Relaxed surfaces of CaCuIn2 (Cmcm)

Miller indices refer to the conventional cell with roughly a = 4.4 Å, b = 10.7 Å, c = 7.4 Å. A slab's termination, or an adsorbate's site, needn't be the most stable one. Unless it was free, the lattice is the bulk crystal's, which may come from another functional.

A (130) slab with CO2H added as an adsorbate (1 C, 6 Ca, 6 Cu, 1 H, 12 In and 2 O atoms), relaxed in RPBE with the first 12 atoms held:
28
Lattice="7.6649 0 0 0 8.7337 0 0 0 22.7198" pbc="T T F"
Cu 5.749 7.216 6.662
Ca 5.749 3.909 6.848
In 4.179 0.742 7.043
In 7.318 0.742 7.043
In 0.446 6.216 7.334
In 3.387 6.216 7.334
Ca 1.916 3.061 7.783
Cu 1.916 8.479 8.242
Cu 5.749 1.988 9.202
Ca 5.749 7.443 9.611
In 4.217 4.262 9.921
In 7.28 4.262 9.921
In 0.388 1.015 10.324
In 3.444 1.014 10.323
Ca 1.917 6.6 10.65
Cu 1.917 3.272 11.076
Cu 5.748 5.516 11.955
Ca 5.748 2.247 12.428
In 4.273 7.776 12.806
In 7.225 7.774 12.803
In 0.369 4.636 13.161
In 3.463 4.637 13.163
Ca 1.917 1.325 13.707
Cu 1.917 6.91 13.906
C 1.91 7.904 15.638
O 1.908 0.43 15.8
O 1.905 7.161 16.776
H 1.901 7.792 17.535

A (130) slab with CO2H added as an adsorbate (1 C, 6 Ca, 6 Cu, 1 H, 12 In and 2 O atoms), relaxed in RPBE with the first 12 atoms held:
28
Lattice="7.6649 0 0 0 8.7337 0 0 0 22.7198" pbc="T T F"
Cu 5.749 7.216 6.662
Ca 5.749 3.909 6.848
In 4.179 0.742 7.043
In 7.318 0.742 7.043
In 0.446 6.216 7.334
In 3.387 6.216 7.334
Ca 1.916 3.061 7.783
Cu 1.916 8.479 8.242
Cu 5.749 1.988 9.202
Ca 5.749 7.443 9.611
In 4.217 4.262 9.921
In 7.28 4.262 9.921
In 0.389 1.03 10.339
In 3.469 1.04 10.375
Ca 1.994 6.622 10.544
Cu 1.912 3.262 11.095
Cu 5.689 5.527 11.953
In 7.227 7.747 12.717
Ca 5.824 2.243 12.752
In 4.297 7.864 12.901
In 0.38 4.744 12.971
In 3.463 4.588 13.144
Cu 1.943 6.894 13.513
Ca 1.801 1.386 13.736
O 7.078 1.952 14.649
C 7.627 1.887 15.812
O 1.192 1.669 15.983
H 6.971 2.031 16.695

A (130) slab (6 Ca, 6 Cu and 12 In atoms), relaxed in RPBE with the first 12 atoms held:
24
Lattice="7.6649 0 0 0 8.7337 0 0 0 22.7198" pbc="T T F"
Cu 5.749 7.216 6.662
Ca 5.749 3.909 6.848
In 4.179 0.742 7.043
In 7.318 0.742 7.043
In 0.446 6.216 7.334
In 3.387 6.216 7.334
Ca 1.916 3.061 7.783
Cu 1.916 8.479 8.242
Cu 5.749 1.988 9.202
Ca 5.749 7.443 9.611
In 4.217 4.262 9.921
In 7.28 4.262 9.921
In 0.389 0.998 10.299
In 3.444 0.998 10.3
Ca 1.915 6.571 10.611
Cu 1.916 3.276 11.02
Cu 5.75 5.532 11.977
Ca 5.75 2.205 12.432
In 4.277 7.788 12.902
In 7.219 7.789 12.902
In 0.34 4.533 13.17
In 3.491 4.533 13.166
Ca 1.914 1.353 13.385
Cu 1.915 6.783 13.569
